Relaxed structures from a DFT study of Zr on Si's site in SiGe (F-43m); an ordered alloy

They can include metastable forms, forms that only their symmetry keeps from distorting, and reference structures, such as a clean host or a free molecule. Many lattices were held, and may come from another functional. Learned potentials proposed many of the starting structures, and made any amorphous part.

A supercell with the defect (108 Ge, 107 Si and 1 Zr atoms), relaxed in r2SCAN:
216
Lattice="-0.0001 0 -16.6403 16.6402 0 0.0001 0 -16.6402 0" pbc="T T T"
Ge 2.78 -13.861 -16.633
Ge 8.325 -13.863 -16.637
Ge 13.861 -13.861 -16.617
Ge 0.002 -11.091 -16.636
Ge 5.55 -11.086 -16.638
Ge 11.087 -11.088 -16.637
Ge 13.863 -8.325 -16.637
Ge -0.001 -5.554 -16.627
Ge 11.086 -5.55 -16.638
Ge 13.86 -2.78 -16.633
Ge 5.554 0.001 -16.627
Ge 11.091 -0.002 -16.636
Ge 16.586 -16.587 -16.344
Si 1.389 -4.06 -15.354
Si 4.059 -1.389 -15.354
Si 1.388 -9.701 -15.253
Si 6.925 -9.69 -15.254
Si 4.144 -6.901 -15.269
Si 9.69 -6.925 -15.254
Si 6.901 -4.144 -15.269
Si 9.701 -1.388 -15.253
Si 6.94 -15.25 -15.248
Si 12.469 -15.257 -15.241
Si 1.407 -15.174 -15.156
Si 4.166 -12.472 -15.248
Si 9.704 -12.473 -15.249
Si 15.257 -12.47 -15.241
Si 12.473 -9.704 -15.249
Si 15.25 -6.94 -15.248
Si 12.472 -4.166 -15.247
Si 15.173 -1.408 -15.155
Ge 8.322 -16.638 -13.863
Ge 5.55 -13.865 -13.863
Ge 11.089 -13.861 -13.861
Ge 2.775 -11.086 -13.864
Ge 8.315 -11.084 -13.869
Ge 13.861 -11.089 -13.861
Ge 5.534 -8.297 -13.879
Ge 11.084 -8.315 -13.869
Ge 16.638 -8.322 -13.863
Ge 13.865 -5.55 -13.863
Ge 2.739 -5.487 -13.927
Ge 8.297 -5.534 -13.879
Ge -0.001 -2.787 -13.86
Ge 11.086 -2.776 -13.864
Ge 5.487 -2.739 -13.927
Ge 2.786 0.001 -13.86
Ge 13.812 -16.636 -13.807
Ge 16.636 -13.813 -13.807
Si 4.165 -15.25 -12.473
Si 9.706 -15.252 -12.474
Si 15.249 -15.249 -12.466
Si 6.933 -12.472 -12.481
Si 12.48 -12.48 -12.473
Si 4.16 -9.69 -12.488
Si 9.703 -9.703 -12.48
Si 15.252 -9.706 -12.474
Si 1.383 -6.901 -12.513
Si 6.925 -6.925 -12.488
Si 12.472 -6.933 -12.481
Si 9.69 -4.16 -12.488
Si 15.25 -4.165 -12.473
Si 4.144 -4.144 -12.512
Si 1.381 -1.381 -12.484
Si 6.901 -1.383 -12.513
Si 1.393 -12.445 -12.446
Si 12.445 -1.393 -12.446
Ge 5.551 -16.638 -11.092
Ge 11.082 -16.637 -11.074
Ge 2.777 -13.863 -11.089
Ge 8.32 -13.861 -11.093
Ge 13.866 -13.866 -11.082
Ge 5.545 -11.084 -11.099
Ge 11.091 -11.091 -11.092
Ge 16.637 -11.083 -11.073
Ge 2.766 -8.298 -11.115
Ge 8.315 -8.315 -11.099
Ge 13.861 -8.32 -11.093
Ge 16.638 -5.551 -11.091
Ge 5.534 -5.534 -11.117
Ge 11.084 -5.545 -11.099
Ge 2.771 -2.771 -11.1
Ge 8.298 -2.767 -11.115
Ge 13.863 -2.777 -11.088
Ge 0 0 -11.089
Si 1.389 -15.254 -9.705
Si 6.94 -15.252 -9.707
Si 12.485 -15.256 -9.694
Si 4.165 -12.473 -9.71
Si 9.709 -12.48 -9.705
Si 15.256 -12.485 -9.693
Si 1.391 -9.696 -9.718
Si 6.934 -9.703 -9.71
Si 12.48 -9.709 -9.704
Si 4.16 -6.925 -9.724
Si 9.703 -6.933 -9.71
Si 15.252 -6.94 -9.707
Si 1.388 -4.161 -9.712
Si 6.925 -4.16 -9.724
Si 12.473 -4.165 -9.709
Si 4.161 -1.388 -9.712
Si 9.695 -1.391 -9.718
Si 15.253 -1.389 -9.705
Ge 8.34 -16.637 -8.331
Ge 0.006 -13.876 -8.307
Ge 5.553 -13.861 -8.324
Ge 11.098 -13.867 -8.315
Ge 2.776 -11.087 -8.326
Ge 8.322 -11.091 -8.322
Ge 13.867 -11.098 -8.315
Ge 5.545 -8.315 -8.33
Ge 11.091 -8.322 -8.323
Ge 16.637 -8.34 -8.331
Ge 13.861 -5.552 -8.324
Ge 2.776 -5.55 -8.328
Ge 8.315 -5.545 -8.33
Ge 0.002 -2.778 -8.322
Ge 5.55 -2.776 -8.328
Ge 11.088 -2.776 -8.326
Ge 2.778 -0.002 -8.322
Ge 13.876 -0.006 -8.307
Si 1.393 -6.967 -6.968
Si 6.967 -1.393 -6.968
Si 4.173 -15.256 -6.944
Si 9.72 -15.256 -6.928
Si 15.269 -15.269 -6.908
Si 1.394 -12.479 -6.935
Si 6.941 -12.48 -6.934
Si 12.486 -12.486 -6.927
Si 4.165 -9.704 -6.94
Si 9.709 -9.709 -6.934
Si 15.256 -9.72 -6.928
Si 6.933 -6.933 -6.942
Si 12.48 -6.941 -6.934
Si 4.166 -4.166 -6.942
Si 9.704 -4.165 -6.94
Si 15.257 -4.173 -6.944
Si 1.397 -1.397 -6.937
Si 12.479 -1.394 -6.935
Ge 5.606 -16.636 -5.601
Ge 2.796 -13.861 -5.553
Ge 5.553 -11.089 -5.553
Ge 2.776 -8.325 -5.55
Ge 8.32 -8.32 -5.553
Ge 11.089 -5.552 -5.553
Ge 16.636 -5.606 -5.601
Ge 2.78 -2.78 -5.553
Ge 8.325 -2.776 -5.55
Ge 13.861 -2.796 -5.553
Ge 8.332 -13.866 -5.548
Ge 13.875 -13.875 -5.538
Ge 0.006 -11.106 -5.537
Ge 11.098 -11.098 -5.547
Ge 13.866 -8.332 -5.548
Ge 5.551 -5.551 -5.549
Ge 0.029 -0.029 -5.514
Ge 11.106 -0.006 -5.537
Si 6.947 -15.249 -4.164
Si 4.173 -12.469 -4.157
Si 9.72 -12.485 -4.157
Si 1.389 -9.709 -4.16
Si 6.94 -9.706 -4.162
Si 12.485 -9.72 -4.157
Si 4.165 -6.94 -4.163
Si 9.706 -6.94 -4.162
Si 15.249 -6.947 -4.164
Si 1.407 -4.258 -4.24
Si 6.94 -4.165 -4.163
Si 12.47 -4.173 -4.157
Si 4.258 -1.407 -4.24
Si 9.709 -1.389 -4.16
Si 1.456 -15.272 -4.141
Si 12.506 -15.269 -4.145
Si 15.268 -12.506 -4.145
Si 15.272 -1.456 -4.141
Ge 3.069 -16.586 -2.828
Ge 11.106 -13.876 -2.767
Ge 5.606 -13.813 -2.777
Ge 2.778 -11.091 -2.771
Ge 8.34 -11.083 -2.777
Ge 13.876 -11.106 -2.767
Ge 0.001 -8.325 -2.773
Ge 5.551 -8.322 -2.775
Ge 11.083 -8.34 -2.777
Ge 2.786 -5.554 -2.774
Ge 8.322 -5.551 -2.775
Ge 13.813 -5.606 -2.777
Ge 16.586 -3.069 -2.827
Ge 5.554 -2.786 -2.774
Ge 11.091 -2.778 -2.771
Ge 8.325 0 -2.773
Ge 0.029 -13.899 -2.744
Ge 13.9 -0.029 -2.744
Zr 0.848 -0.848 -1.925
Si 9.709 -15.254 -1.385
Si 4.258 -15.173 -1.366
Si 1.397 -12.477 -1.377
Si 12.479 -12.479 -1.379
Si 6.968 -12.445 -1.38
Si 4.161 -9.701 -1.385
Si 9.696 -9.696 -1.382
Si 15.254 -9.709 -1.384
Si 12.446 -6.967 -1.38
Si 1.381 -6.93 -1.392
Si 6.901 -6.901 -1.39
Si 15.173 -4.258 -1.366
Si 9.701 -4.161 -1.385
Si 4.059 -4.059 -1.384
Si 6.93 -1.381 -1.392
Si 12.477 -1.397 -1.377
Si 15.273 -15.273 -1.318
Ge 2.518 -2.518 -0.255
Ge 2.771 -8.314 -0.002
Ge 8.298 -8.298 -0.007
Ge 5.487 -5.487 -0.034
Ge 8.314 -2.771 -0.002
